Relaxed structures: P4/mmm PdHg(110) on F-43m AlAs(110)

7 cells of PdHg(110) on 5 of AlAs(110), with [1-11] along [001]; the film is strained by +1.3% and −1.4% in the plane and +0.3% along its normal. The learned potential PET-MAD placed the film on the substrate, for up to three pairs of terminations. DFT then relaxed up to 6 Å on each side of the interface, with the rest of the substrate held and the rest of the film rigid, and the same atoms of each slab alone.

The interface (45 Al, 45 As, 42 Hg and 42 Pd atoms), relaxed in r2SCAN+rVV10:
174
Lattice="0 5.6672 0 -20.0365 0 0 0 0 43.2" pbc="T T F"
As -18.037 4.08 6.942
As -14.03 4.08 6.942
As -10.022 4.08 6.942
As -6.015 4.08 6.942
As -2.008 4.08 6.942
Al -16.033 5.238 7.621
Al -12.025 5.238 7.621
Al -8.018 5.238 7.621
Al -4.011 5.238 7.621
Al -0.003 5.238 7.621
Al -18.032 2.849 9.064
Al -14.025 2.849 9.064
Al -10.018 2.849 9.064
Al -6.01 2.849 9.064
Al -2.003 2.849 9.064
As -16.03 1.425 9.177
As -12.023 1.425 9.177
As -8.015 1.425 9.177
As -4.008 1.425 9.177
As -0.001 1.425 9.177
As -18.032 4.222 11.14
As -14.025 4.222 11.14
As -10.017 4.222 11.14
As -6.01 4.222 11.14
As -2.003 4.222 11.14
Al -16.028 5.653 11.18
Al -12.02 5.653 11.18
Al -8.013 5.653 11.18
Al -4.006 5.653 11.18
Al 0.002 5.653 11.18
As -16.029 1.417 13.163
As -12.022 1.417 13.163
As -8.015 1.417 13.163
As -4.007 1.417 13.163
As 0 1.417 13.163
Al -18.033 2.834 13.163
Al -14.026 2.834 13.163
Al -10.018 2.834 13.163
Al -6.011 2.834 13.163
Al -2.004 2.834 13.163
Al -16.029 0 15.167
Al -12.022 0 15.167
Al -8.015 0 15.167
Al -4.007 0 15.167
Al 0 0 15.167
As -18.033 4.25 15.167
As -14.026 4.25 15.167
As -10.018 4.25 15.167
As -6.011 4.25 15.167
As -2.004 4.25 15.167
As -16.029 1.417 17.17
As -12.022 1.417 17.17
As -8.015 1.417 17.17
As -4.007 1.417 17.17
As 0 1.417 17.17
Al -18.033 2.834 17.17
Al -14.026 2.834 17.17
Al -10.018 2.834 17.17
Al -6.011 2.834 17.17
Al -2.004 2.834 17.17
As -18.027 4.268 19.141
As -6.013 4.272 19.144
Al -16.006 0.006 19.193
Al -12.026 0.01 19.179
Al -8.019 0.01 19.167
As -2.009 4.221 19.19
As -14.022 4.254 19.181
As -10.017 4.278 19.151
Al -0.022 5.65 19.182
Al -3.997 5.659 19.178
Al -18.03 2.719 21.023
As -12.008 1.517 21.122
Al -6.002 2.81 21.093
Al -9.987 2.876 21.145
As -15.994 1.406 21.224
As -4.025 1.398 21.189
As -0.012 1.373 21.216
As -8.012 1.45 21.155
Al -2.012 2.778 21.189
Al -14.036 2.88 21.219
As -18.014 4.204 22.923
Al -8.01 5.584 23.036
As -6.039 4.139 23.12
As -2.066 4.271 23.112
As -10.105 4.364 23.088
Al -4.088 0.017 23.225
Al -12.022 0.313 23.229
As -13.938 4.347 23.172
Al -20.022 5.551 23.19
Al -16.054 5.652 23.255
Hg -17.613 2.694 25.043
Pd -18.133 5.632 25
Hg -9.316 2.661 25.118
Hg -14.837 1.667 25.197
Hg -6.368 0.371 25.35
Hg -0.776 1.334 25.33
Pd -12.056 1.834 25.261
Hg -3.597 3.412 25.346
Pd -0.754 4.155 25.348
Pd -9.212 5.601 25.266
Pd -6.398 3.11 25.389
Pd -15.234 4.485 25.391
Pd -3.615 0.662 25.547
Hg -12.191 4.722 25.579
Hg -16.597 0.182 27.375
Pd -7.971 1.478 27.432
Hg -19.343 2.816 27.427
Hg -7.919 4.287 27.428
Hg -10.752 0.928 27.506
Hg -13.675 3.296 27.514
Pd -19.403 5.596 27.543
Pd -13.697 0.51 27.581
Hg -5.067 1.908 27.575
Pd -2.153 2.284 27.581
Pd -16.519 3.035 27.58
Pd -10.707 3.721 27.603
Pd -5.03 4.713 27.569
Hg -2.168 5.107 27.554
Hg -6.517 0.243 29.621
Pd -17.95 1.454 29.592
Hg -15.108 1.772 29.65
Pd -6.524 3.082 29.644
Hg -17.937 4.298 29.649
Pd -15.083 4.62 29.637
Hg -12.215 5.008 29.641
Pd -9.335 5.434 29.637
Pd -3.628 0.641 29.671
Hg -0.747 1.071 29.664
Pd -12.216 2.171 29.655
Hg -9.326 2.592 29.667
Hg -3.62 3.477 29.669
Pd -0.745 3.891 29.668
Hg -16.509 0.207 31.781
Pd -13.648 0.612 31.775
Hg -10.785 1.017 31.781
Pd -7.923 1.421 31.775
Hg -5.06 1.827 31.781
Pd -2.198 2.231 31.775
Hg -19.372 2.636 31.781
Pd -16.51 3.04 31.775
Hg -13.647 3.446 31.781
Pd -10.786 3.85 31.775
Hg -7.922 4.255 31.781
Pd -5.061 4.66 31.775
Hg -2.198 5.065 31.781
Pd -19.373 5.469 31.775
Hg -6.488 0.211 33.897
Pd -3.625 0.619 33.92
Hg -0.764 1.021 33.897
Pd -17.937 1.428 33.92
Hg -15.076 1.831 33.897
Pd -12.212 2.238 33.92
Hg -9.351 2.64 33.897
Pd -6.487 3.047 33.92
Hg -3.626 3.45 33.897
Pd -0.763 3.857 33.92
Hg -17.938 4.26 33.897
Pd -15.075 4.667 33.92
Hg -12.213 5.069 33.897
Pd -9.35 5.476 33.92
Pd -13.643 0.618 35.901
Pd -7.919 1.428 35.901
Pd -2.194 2.238 35.901
Pd -16.506 3.047 35.901
Pd -10.781 3.857 35.901
Pd -5.056 4.666 35.901
Pd -19.368 5.476 35.901
Hg -16.506 0.212 36.249
Hg -10.781 1.022 36.249
Hg -5.056 1.832 36.249
Hg -19.368 2.641 36.249
Hg -13.643 3.451 36.249
Hg -7.919 4.26 36.249
Hg -2.194 5.07 36.249

The strained slab of P4/mmm PdHg(110) alone (42 Hg and 42 Pd atoms), relaxed in r2SCAN+rVV10:
84
Lattice="0 5.6672 0 -20.0365 0 0 0 0 25.6" pbc="T T F"
Hg -6.49 0.213 7.304
Hg -0.766 1.022 7.304
Hg -15.077 1.832 7.304
Hg -9.352 2.641 7.304
Hg -3.627 3.451 7.304
Hg -17.939 4.26 7.305
Hg -12.214 5.07 7.304
Pd -3.629 0.617 7.636
Pd -17.942 1.427 7.637
Pd -12.215 2.236 7.636
Pd -6.489 3.046 7.636
Pd -0.764 3.856 7.636
Pd -15.075 4.665 7.636
Pd -9.352 5.475 7.636
Hg -16.509 0.212 9.619
Pd -13.646 0.617 9.604
Hg -10.784 1.022 9.62
Pd -7.922 1.427 9.603
Hg -5.059 1.832 9.62
Pd -2.197 2.236 9.603
Hg -19.371 2.641 9.621
Pd -16.509 3.046 9.602
Hg -13.646 3.45 9.62
Pd -10.784 3.855 9.603
Hg -7.921 4.26 9.62
Pd -5.059 4.665 9.604
Hg -2.197 5.07 9.619
Pd -19.371 5.475 9.604
Hg -6.491 0.212 11.741
Pd -3.628 0.616 11.723
Hg -0.767 1.021 11.741
Pd -17.94 1.425 11.723
Hg -15.078 1.831 11.741
Pd -12.215 2.235 11.723
Hg -9.353 2.64 11.741
Pd -6.491 3.045 11.723
Hg -3.629 3.45 11.741
Pd -0.767 3.855 11.723
Hg -17.94 4.259 11.741
Pd -15.078 4.665 11.723
Hg -12.216 5.069 11.741
Pd -9.353 5.474 11.723
Hg -16.51 0.21 13.875
Pd -13.648 0.614 13.869
Hg -10.785 1.019 13.875
Pd -7.924 1.424 13.869
Hg -5.06 1.829 13.875
Pd -2.199 2.233 13.869
Hg -19.372 2.639 13.875
Pd -16.511 3.043 13.869
Hg -13.648 3.448 13.875
Pd -10.786 3.852 13.869
Hg -7.923 4.258 13.875
Pd -5.061 4.662 13.869
Hg -2.198 5.067 13.875
Pd -19.373 5.472 13.869
Hg -6.489 0.214 15.99
Pd -3.626 0.621 16.013
Hg -0.764 1.024 15.99
Pd -17.937 1.431 16.013
Hg -15.076 1.833 15.99
Pd -12.213 2.24 16.013
Hg -9.351 2.643 15.99
Pd -6.488 3.05 16.013
Hg -3.627 3.452 15.99
Pd -0.763 3.859 16.013
Hg -17.939 4.262 15.99
Pd -15.075 4.669 16.013
Hg -12.214 5.072 15.99
Pd -9.35 5.479 16.013
Pd -13.644 0.621 17.995
Pd -7.919 1.431 17.995
Pd -2.195 2.24 17.995
Pd -16.506 3.05 17.995
Pd -10.782 3.859 17.995
Pd -5.057 4.669 17.995
Pd -19.369 5.479 17.995
Hg -16.506 0.215 18.343
Hg -10.781 1.024 18.343
Hg -5.057 1.834 18.343
Hg -19.369 2.644 18.343
Hg -13.644 3.453 18.343
Hg -7.919 4.263 18.343
Hg -2.194 5.072 18.343
